Relaxed structures from a DFT study of an N vacancy near the interface of Si3N4 on Si(001)

They can include metastable forms and reference structures, such as a clean host or a free molecule. Learned potentials proposed many of the starting structures, and made any amorphous part.

A periodic cell (H36N143Si326, charge -1), relaxed in HSE06:
505
Lattice="11.5491 11.5491 0 -11.5491 11.5491 0 0.5542 0.4135 28.1478" pbc="T T T"
H 2.705 7.914 0.014
Si -4.993 8.924 0.021
H -4.305 14.097 0.033
N 6.886 15.067 0.049
N -0.083 5.023 0.092
N -5.001 10.611 0.116
N -4.657 15.057 0.087
N -0.141 16.554 0.127
N 6.549 10.568 0.195
H -3.752 18.312 0.219
H 0.149 5.989 0.283
Si 6.549 8.852 0.337
H 0.118 17.516 0.301
N 4.145 11.686 0.543
N -7.449 15.547 0.459
N 4.043 15.48 0.474
N -7.386 11.757 0.566
Si -1.834 11.984 0.805
Si 9.696 11.989 0.797
Si -1.667 16.117 0.937
Si -1.884 20.028 0.893
Si -1.578 4.545 0.959
Si -1.825 8.458 0.959
Si 2.545 3.492 1.121
Si 2.483 14.998 1.137
Si -8.999 11.525 1.226
Si 2.548 11.49 1.226
Si 5.649 15.341 1.215
Si -5.879 15.355 1.248
Si -5.903 11.396 1.407
Si 5.623 11.387 1.424
Si 2.817 19.268 1.351
Si 2.962 7.728 1.475
Si -6.336 7.824 1.556
Si 5.316 7.867 1.994
Si -1.58 2.36 2.207
Si -1.599 13.921 2.195
Si 2.124 17.199 2.35
Si 2.167 5.66 2.374
Si -1.755 6.375 2.364
Si -1.796 17.939 2.356
Si -5.659 5.799 2.511
Si -1.913 10.189 2.487
Si 9.602 10.189 2.462
Si -9.392 9.643 2.577
Si 2.171 9.647 2.619
Si -5.562 13.451 2.59
Si 5.973 13.455 2.578
Si 2.268 13.338 2.694
Si -9.262 13.374 2.682
Si -5.635 17.29 2.658
Si -5.833 9.669 2.934
Si 5.696 9.813 3.136
Si 0.204 6.051 3.705
Si -3.512 13.702 3.727
Si 8.03 13.708 3.717
Si 0.169 17.596 3.688
Si 0.212 2.15 3.772
Si -3.661 6.043 3.764
Si 0.098 9.877 3.783
Si 0.193 13.697 3.77
Si -3.629 17.575 3.832
Si 0.078 21.423 3.751
Si 3.968 17.318 3.888
Si 3.963 5.736 3.964
Si -3.723 9.842 3.956
Si 7.852 9.88 4.011
Si -7.408 13.472 4.068
Si 4.132 13.488 4.065
Si -7.714 9.734 4.219
Si 3.776 9.804 4.33
Si -3.622 4.074 5.114
Si 0.184 4.102 5.112
Si 0.178 15.652 5.106
Si 0.159 19.469 5.132
Si 0.162 0.222 5.179
Si -3.692 7.878 5.239
Si 0.172 7.92 5.152
Si -3.656 11.814 5.23
Si 0.155 11.781 5.196
Si -3.601 15.603 5.151
Si 3.946 7.716 5.336
Si 7.859 7.891 5.262
Si 7.912 11.848 5.26
Si 4.039 15.481 5.309
Si 3.947 19.248 5.314
Si -7.516 15.444 5.356
Si -7.55 11.664 5.501
Si 3.968 11.734 5.568
Si -1.722 4.056 6.516
Si -1.708 15.591 6.539
Si 2.046 4.017 6.591
Si -5.619 7.835 6.594
Si 2.02 7.849 6.632
Si 5.93 7.845 6.608
Si -1.739 7.855 6.557
Si -1.744 11.728 6.607
Si 9.825 11.747 6.619
Si -5.525 15.57 6.58
Si 2.053 15.586 6.567
Si 6.017 15.581 6.561
Si -1.735 19.41 6.565
Si 2.015 19.396 6.606
Si -9.546 11.747 6.687
Si -5.539 11.733 6.687
Si 1.974 11.786 6.732
Si 6.01 11.75 6.701
Si -1.732 2.161 7.934
Si -1.739 5.945 7.939
Si -1.736 13.691 7.938
Si -1.736 17.495 7.943
Si 2.025 2.14 8.003
Si -5.584 5.932 7.959
Si 2.048 5.931 7.972
Si 5.966 5.933 7.964
Si -9.488 9.765 7.973
Si -5.578 9.752 7.973
Si -1.744 9.766 7.955
Si 2.058 9.778 7.985
Si 5.97 9.763 7.98
Si 9.81 9.775 7.957
Si -5.573 13.688 7.994
Si 2.015 13.729 8.019
Si 5.975 13.707 7.995
Si 2.047 17.487 7.96
Si -3.665 5.948 9.313
Si 0.156 5.932 9.345
Si 4.007 5.957 9.29
Si -3.667 9.738 9.341
Si 7.884 9.745 9.342
Si -7.534 9.772 9.302
Si 4.015 9.78 9.308
Si -7.546 13.699 9.3
Si -3.642 13.696 9.328
Si 4.001 13.712 9.303
Si 7.909 13.707 9.326
Si -3.664 17.498 9.315
Si 0.159 17.484 9.344
Si 4.004 17.508 9.284
Si 0.133 2.151 9.37
Si 0.162 9.747 9.361
Si 0.124 13.708 9.381
Si 0.167 21.296 9.358
Si -7.535 11.729 10.597
Si -3.659 11.728 10.609
Si 0.165 11.724 10.638
Si 4.014 11.739 10.598
Si 7.89 11.738 10.607
Si 11.711 11.723 10.637
Si -3.671 4.072 10.723
Si 3.995 4.07 10.683
Si -3.679 7.818 10.741
Si 4.012 7.849 10.7
Si 7.87 7.822 10.74
Si -3.673 15.617 10.72
Si 3.994 15.627 10.686
Si 4.012 19.396 10.698
Si 0.164 4.065 10.754
Si 0.173 7.818 10.752
Si 0.157 15.621 10.759
Si 0.173 19.369 10.751
Si -5.602 11.768 11.924
Si 5.947 11.777 11.923
Si -1.753 11.669 11.973
Si 9.794 11.674 11.973
Si -9.447 11.752 11.959
Si 2.104 11.754 11.961
Si -5.639 15.634 12.044
Si 5.911 15.64 12.047
Si -1.755 4.076 12.099
Si 2.11 4.083 12.1
Si -5.634 7.828 12.099
Si -1.756 7.784 12.112
Si 2.117 7.832 12.123
Si 5.916 7.832 12.099
Si -1.761 15.628 12.1
Si 2.107 15.632 12.101
Si -1.757 19.337 12.111
Si 2.116 19.379 12.12
Si -5.572 9.866 13.278
Si 2.074 9.857 13.332
Si 5.976 9.874 13.275
Si -1.741 13.609 13.265
Si 9.806 13.612 13.272
Si -5.667 13.673 13.311
Si 5.882 13.681 13.315
Si 2.071 21.402 13.328
Si 2.145 2.103 13.35
Si -1.755 9.756 13.361
Si 9.792 9.761 13.358
Si 2.148 13.654 13.353
Si -1.748 5.921 13.599
Si 2.139 5.934 13.603
Si 5.879 5.914 13.559
Si -1.754 17.473 13.598
Si 2.137 17.483 13.603
Si 5.88 17.465 13.565
Si -3.692 13.567 14.521
Si 7.853 13.578 14.53
Si 0.181 2.026 14.594
Si -7.506 10.012 14.566
Si 4.047 10.024 14.569
Si 0.181 13.572 14.589
Si -3.688 9.734 14.682
Si 7.859 9.745 14.677
Si 0.159 9.778 14.715
Si 0.157 21.329 14.712
Si -7.526 13.739 14.785
Si 4.026 13.748 14.792
Si -3.738 5.848 14.925
Si -3.742 17.395 14.922
Si 0.213 5.926 14.989
Si 0.209 17.476 14.984
Si 4.025 5.926 15.111
Si 4.022 17.474 15.114
Si -3.7 11.72 15.917
Si 7.847 11.729 15.921
Si -7.438 8.217 15.974
Si 4.117 8.223 15.969
Si 0.095 11.727 16.018
Si 11.643 11.728 16.018
Si 0.176 3.792 16.1
Si 7.77 7.873 16.141
Si -7.543 11.82 16.113
Si 4.014 11.833 16.122
Si -3.679 15.283 16.071
Si 0.177 15.34 16.089
Si 7.867 15.294 16.082
Si -3.777 7.866 16.156
Si 0.291 7.981 16.247
Si 0.285 19.53 16.243
Si -7.553 15.354 16.563
Si 3.996 15.364 16.575
H -1.931 9.806 17.122
H 9.616 9.812 17.108
Si -1.746 3.156 17.283
Si -1.803 8.316 17.309
Si -1.864 12.226 17.276
Si 9.686 12.235 17.275
Si -1.739 14.697 17.272
Si -1.809 19.871 17.296
Si 2.358 8.685 17.394
Si -5.53 11.693 17.367
Si 6.029 11.715 17.385
Si -9.557 11.785 17.395
Si 1.995 11.793 17.395
Si 2.35 20.229 17.396
Si -5.651 8.523 17.466
Si 5.907 8.54 17.454
Si -5.384 14.752 17.622
Si 6.171 14.78 17.649
Si 1.821 3.31 17.733
Si 1.811 14.865 17.732
N -5.47 10.129 18.161
N 6.084 10.142 18.164
N 2.119 10.252 18.25
N -9.438 10.245 18.254
N -5.292 13.091 18.429
N 6.277 13.118 18.449
N 1.639 1.64 18.47
N 2.781 7.434 18.536
N 1.638 13.198 18.471
N 2.764 18.978 18.542
N 5.657 7.38 18.719
H -5.185 6.676 18.821
H 6.396 6.69 18.801
N -5.91 7.383 18.752
N -1.728 3.997 18.871
N 1.358 4.521 18.944
H 0.051 7.185 18.882
H -4.732 10.098 18.872
H 6.818 10.103 18.879
N -1.722 15.542 18.855
N -4.892 15.869 18.909
N 6.661 15.894 18.948
N 1.336 16.073 18.943
H 0.029 18.72 18.859
N 4.033 5.096 19.409
Si 4.19 6.83 19.396
N -0.397 9.884 19.425
Si -1.599 11.148 19.39
Si 9.941 11.152 19.384
N 4.018 16.65 19.442
Si 4.163 18.384 19.42
N -0.413 21.432 19.414
Si 1.371 7.331 19.531
Si 1.343 18.865 19.518
Si -1.702 8.711 19.618
Si -3.312 15.596 19.625
Si -1.73 20.262 19.604
Si -3.308 4.069 19.673
Si -0.198 4.241 19.758
Si 1.262 10.152 19.786
Si -0.217 15.8 19.776
Si 1.243 21.693 19.785
Si 0.802 1.363 20.038
Si 0.804 12.923 20.04
N -2.766 10.07 20.128
N 8.764 10.078 20.102
N -0.851 12.423 20.188
N 10.692 12.416 20.197
Si -5.129 13.225 20.186
Si 6.422 13.263 20.209
Si -6.162 15.847 20.162
Si 5.383 15.87 20.196
Si 2.502 4.899 20.265
Si 2.471 16.434 20.27
H -1.475 13.19 20.41
H 10.075 13.191 20.412
N 1.648 8.729 20.537
N -3.697 14.131 20.539
N 1.605 20.262 20.533
N 7.845 14.174 20.608
N 0.528 2.918 20.652
N -6.415 14.254 20.695
N 5.12 14.28 20.709
N 0.531 14.48 20.666
N 1.766 6.333 20.81
H 4.006 10.287 20.846
N -9.94 11.53 20.795
N 1.61 11.541 20.796
N 1.722 17.867 20.804
H -7.553 10.25 20.871
N -2.222 7.754 20.987
H -5.375 8.678 21.001
H 6.145 8.677 21.01
N -3.146 16.556 21.045
N -2.267 19.305 20.968
N -3.135 5.043 21.09
N 4.179 7.176 21.164
N 4.125 18.721 21.192
N -0.577 5.059 21.266
N -0.623 16.599 21.302
Si 2.603 7.723 21.517
N -5.547 12.101 21.481
N 6 12.136 21.474
H -4.962 17.332 21.527
Si 2.541 19.256 21.525
H -5.024 5.814 21.621
Si -3.169 9.206 21.602
Si 8.361 9.23 21.588
N -5.722 16.672 21.601
Si -1.931 6.142 21.688
N -4.899 9.22 21.718
N 6.636 9.245 21.695
N 5.782 16.68 21.665
Si -2.008 17.698 21.704
N 3.151 4.394 21.807
N 3.09 15.928 21.823
N -7.553 10.398 21.88
N 4.006 10.422 21.856
Si -3.22 15.077 21.923
Si -0.266 3.484 22.043
Si 8.34 15.126 21.992
Si -6.639 13.334 22.147
Si -0.297 15.018 22.051
Si 4.36 5.722 22.206
Si -8.884 11.483 22.227
Si 2.673 11.486 22.221
Si 4.902 13.355 22.16
Si 4.277 17.254 22.218
Si -5.838 10.562 22.274
Si 5.722 10.599 22.254
N -1.748 14.249 22.322
N -1.727 2.762 22.373
N -8.357 13.135 22.352
N 3.183 13.138 22.355
H -0.098 20.025 22.377
H 0.079 8.675 22.468
Si 2.561 3.135 22.838
H -0.518 11.577 22.809
H 11.017 11.554 22.814
Si 2.503 14.656 22.849
N -0.207 7.907 23.062
N 2.433 8.095 23.095
N -0.355 19.315 23.052
N 2.335 19.619 23.102
N 0.876 3.083 23.21
N -2.547 9.509 23.23
N 9 9.556 23.192
N 0.817 14.594 23.238
N -2.259 6.405 23.418
N -2.551 17.988 23.41
N -3.577 15.249 23.606
N 8.034 15.344 23.7
Si -1.699 8.055 23.831
N -9.46 10.85 23.79
N 2.114 10.855 23.797
N -0.648 11.523 23.817
N 10.888 11.541 23.822
N -3.315 12.429 23.836
N -6.08 13.542 23.805
N 5.457 13.579 23.819
Si -2.447 13.904 23.839
N 4.416 5.941 23.914
Si 1.165 7.416 23.943
N 6.09 10.844 23.933
N 8.25 12.505 23.877
Si 9.152 13.955 23.907
N 4.222 17.482 23.927
Si 1.051 18.942 23.943
Si -1.836 19.596 23.851
N -5.497 10.782 23.989
N 1.516 5.795 24.102
N 1.371 17.313 24.126
H 4.437 7.896 24.214
Si -2.3 11.042 24.182
Si 9.226 11.071 24.192
Si 2.713 9.265 24.293
H 4.369 19.444 24.279
Si 2.612 20.794 24.295
N 3.164 3.546 24.37
Si -4.946 12.382 24.432
N 3.084 15.054 24.392
Si -3.44 16.797 24.406
H 0.783 5.241 24.537
Si -3.138 5.306 24.481
Si 6.61 12.421 24.451
N 4.342 8.826 24.613
H 0.618 16.79 24.561
Si 3.005 5.236 24.741
N -7.301 8.818 24.685
Si 0.495 2.778 24.831
Si 0.813 11.543 24.771
Si 2.838 16.729 24.763
Si 0.8 23.11 24.768
N -4.502 6.252 24.904
Si 0.4 14.301 24.862
N -1.311 14.092 25.027
Si -5.741 17.135 24.971
Si 5.495 17.153 25.028
N -1.208 2.556 25.053
Si 5.718 9.662 25.149
Si -7.018 14.332 25.066
Si 4.466 14.298 25.079
N 1.441 8.447 25.316
Si -6.018 9.742 25.271
N 1.338 20.001 25.29
N 1.333 1.503 25.518
N 1.269 13.044 25.547
N -1.473 19.944 25.535
N -1.428 8.381 25.55
N 7.112 8.578 25.614
N 8.769 10.792 25.849
N -6.214 15.66 25.78
N 5.215 15.658 25.805
N 0.461 4.12 25.896
N -2.729 10.802 25.854
N 0.316 15.644 25.933
N -2.623 16.447 25.933
N -2.403 4.884 26.016
N 0.351 10.71 26.139
N 0.335 22.288 26.138
Si -1.182 3.748 26.247
Si 0.138 9.034 26.248
N -4.953 12.516 26.174
N 6.59 12.526 26.199
Si -1.366 15.323 26.182
Si 0.048 20.613 26.228
N -4.565 8.806 26.28
Si 8.684 9.141 26.259
N 3.929 13.185 26.292
N -7.584 13.267 26.305
Si -2.718 9.193 26.351
N 2.934 5.369 26.484
N 5.439 6.46 26.464
Si -4.777 7.041 26.451
N 4.932 10.454 26.461
N -6.789 10.553 26.524
N 2.799 16.869 26.5
N 5.192 18.039 26.568
H 4.243 9.867 26.908
Si 2.317 13.238 26.936
Si -9.204 13.273 26.928
Si 4.573 5.065 27.025
Si 6.577 7.587 26.996
H -7.532 10.035 26.969
Si -3.538 11.902 27.029
Si 5.061 12.069 26.965
Si -6.49 12.156 26.994
Si 1.508 4.606 27.138
Si 7.985 11.851 27.061
Si 4.428 16.59 27.077
Si 1.39 16.104 27.166
H -1.507 14.801 27.541
H -1.231 3.229 27.618
Si -3.04 16.66 27.636
Si -2.945 5.067 27.681
N -3.755 6.559 27.701
Si 0.446 11.064 27.82
N -3.807 18.147 27.808
Si 0.445 22.629 27.815
N 2.135 3.205 27.914
N -2.513 12.832 27.911
N 9.013 12.83 27.904
N 2.072 14.713 27.921
N 8.801 8.986 28.003
N 0.057 9.243 28.016
N -9.51 11.899 27.987
N 2.026 11.866 27.999
N 0.032 20.812 28
H -3.165 7.296 28.073
N -2.706 8.975 28.059
H 7.76 14.508 28.122
H 2.993 19.86 28.068
